Relaxed structures: FrYPo2

The amount of I in FrYPo2 was varied, by putting it in place of one Po atom in cells of 32 and 8 atoms. In each cell the atoms and the lattice relaxed.

FrYPo2 (P63/mmc), relaxed in AM05 (VASP):
{"group": "P6_3/mmc", "cell": {"a": 4.604, "c": 18.344}, "sites": [["Fr", "2c", "1/3", "2/3", 0.25], ["Po", "4f", "1/3", "2/3", 0.5946], ["Y", "2a", 0, 0, 0]]}

FrYPo2 (P63/mmc), relaxed in HSE12s (VASP):
{"group": "P6_3/mmc", "cell": {"a": 4.636, "c": 18.36}, "sites": [["Fr", "2c", "1/3", "2/3", 0.25], ["Po", "4f", "1/3", "2/3", 0.5945], ["Y", "2a", 0, 0, 0]]}

I substituting for Po in FrYPo2 (P63/mmc), 6.25% I, spin-polarized, relaxed in r2SCAN (our DFT code):
{"group": "P3m1", "cell": {"a": 9.278, "c": 18.534}, "sites": [["Fr", "1a", 0, 0, 0.2499], ["Fr", "1c", "2/3", "1/3", 0.752], ["Fr", "3d", 0.0039, 0.502, 0.2487], ["Fr", "3d", 0.1664, 0.3327, 0.7523], ["I", "1a", 0, 0, 0.593], ["Po", "1a", 0, 0, 0.9052], ["Po", "1c", "2/3", "1/3", 0.0948], ["Po", "1c", "2/3", "1/3", 0.4009], ["Po", "3d", 0.0004, 0.5002, 0.9052], ["Po", "3d", 0.1654, 0.3308, 0.4072], ["Po", "3d", 0.1664, 0.3328, 0.0943], ["Po", "3d", 0.5009, 0.0017, 0.596], ["Y", "1b", "1/3", "2/3", 0.0002], ["Y", "1b", "1/3", "2/3", 0.5006], ["Y", "3d", 0.3337, 0.1669, 0.0001], ["Y", "3d", 0.3458, 0.1729, 0.4974]]}

I substituting for Po in FrYPo2 (P63/mmc), 6.25% I, spin-polarized, relaxed in PBEsol (our DFT code):
{"group": "P3m1", "cell": {"a": 9.107, "c": 18.237}, "sites": [["Fr", "1a", 0, 0, 0.2497], ["Fr", "1c", "2/3", "1/3", 0.752], ["Fr", "3d", 0.003, 0.5015, 0.2487], ["Fr", "3d", 0.1663, 0.3326, 0.7522], ["I", "1a", 0, 0, 0.5933], ["Po", "1a", 0, 0, 0.9038], ["Po", "1c", "2/3", "1/3", 0.0962], ["Po", "1c", "2/3", "1/3", 0.4], ["Po", "3d", 0.0005, 0.5003, 0.9038], ["Po", "3d", 0.1654, 0.3308, 0.4056], ["Po", "3d", 0.1664, 0.3328, 0.0958], ["Po", "3d", 0.5008, 0.0016, 0.5974], ["Y", "1b", "1/3", "2/3", 0.0002], ["Y", "1b", "1/3", "2/3", 0.5007], ["Y", "3d", 0.3337, 0.1668, 0.0001], ["Y", "3d", 0.3444, 0.1722, 0.4978]]}

I substituting for Po in FrYPo2 (P63/mmc), 25% I, spin-polarized, relaxed in r2SCAN (our DFT code):
8
Lattice="4.6251 0 0 -2.3125 4.0054 0 0 0 18.5131" pbc="T T T"
Y 0 0 0.002
Po 2.313 1.335 1.745
Fr 0 2.67 4.634
Po 2.313 1.335 7.522
Y 0 0 9.176
I 0 2.67 11.028
Fr 2.313 1.335 13.954
Po 0 2.67 16.735

I substituting for Po in FrYPo2 (P63/mmc), 25% I, spin-polarized, relaxed in PBEsol (our DFT code):
8
Lattice="4.5241 0 0 -2.262 3.918 0 0 0 18.2528" pbc="T T T"
Po 2.262 1.306 1.748
Fr 0 2.612 4.556
Po 2.262 1.306 7.389
Y 0 0 9.07
I 0 2.612 10.892
Fr 2.262 1.306 13.765
Po 0 2.612 16.467
Y 0 0 18.251

I substituting for Po in FrYPo2 (P63/mmc), 25% I, spin-polarized, relaxed in AM05 (VASP):
8
Lattice="4.5588 0 0 -2.2794 3.948 0 0 0 18.4225" pbc="T T T"
Y 0 0 0.006
Po 2.279 1.316 1.748
Fr 0 2.632 4.585
Po 2.279 1.316 7.463
Y 0 0 9.129
I 0 2.632 10.961
Fr 2.279 1.316 13.936
Po 0 2.632 16.652

I substituting for Po in FrYPo2 (P63/mmc), 25% I, spin-polarized, relaxed in HSE12s (VASP):
8
Lattice="4.6135 0 0 -2.3067 3.9954 0 0 0 18.4646" pbc="T T T"
Y 0 0 0.009
Po 2.307 1.332 1.745
Fr 0 2.664 4.606
Po 2.307 1.332 7.5
Y 0 0 9.141
I 0 2.664 10.972
Fr 2.307 1.332 13.947
Po 0 2.664 16.705
